Relaxed structures: BaPd2Sn2

In BaPd2Sn2, a fraction x of the Ba atoms was replaced by Sr. Every composition used one cell of 10 atoms with 2 of these sites, and the atoms and the lattice relaxed.

BaPd2Sn2 (P-1), relaxed in PBEsol (our DFT code):
{"group": "P-1", "cell": {"a": 4.71, "b": 4.903, "c": 6.057, "alpha": 108.77, "beta": 110.25, "gamma": 92.25}, "sites": [["Ba", "1a", 0, 0, 0], ["Pd", "2i", 0.233, 0.8161, 0.4996], ["Sn", "2i", 0.366, 0.3986, 0.705]]}

BaPd2Sn2 (P-1), relaxed in BEEF-vdW (VASP):
{"group": "P-1", "cell": {"a": 4.879, "b": 5.052, "c": 6.182, "alpha": 109.57, "beta": 110.65, "gamma": 92.17}, "sites": [["Ba", "1a", 0, 0, 0], ["Pd", "2i", 0.2314, 0.8126, 0.4995], ["Sn", "2i", 0.3668, 0.3961, 0.7043]]}

BaSrPd4Sn4 (P-1), relaxed in BEEF-vdW (VASP):
{"group": "P-1", "cell": {"a": 6.346, "b": 6.457, "c": 6.794, "alpha": 85.35, "beta": 87.27, "gamma": 68.32}, "sites": [["Ba", "1h", 0.5, 0.5, 0.5], ["Pd", "2i", 0.0386, 0.4547, 0.7332], ["Pd", "2i", 0.4546, 0.0392, 0.7704], ["Sn", "2i", 0.1577, 0.1331, 0.4678], ["Sn", "2i", 0.3412, 0.3659, 0.0291], ["Sr", "1a", 0, 0, 0]]}

SrPd2Sn2 (P-1), relaxed in PBEsol (our DFT code):
{"group": "P-1", "cell": {"a": 4.76, "b": 4.772, "c": 5.824, "alpha": 108.15, "beta": 108.23, "gamma": 95.74}, "sites": [["Pd", "2i", 0.2063, 0.7963, 0.5002], ["Sn", "2i", 0.3893, 0.3907, 0.7113], ["Sr", "1a", 0, 0, 0]]}
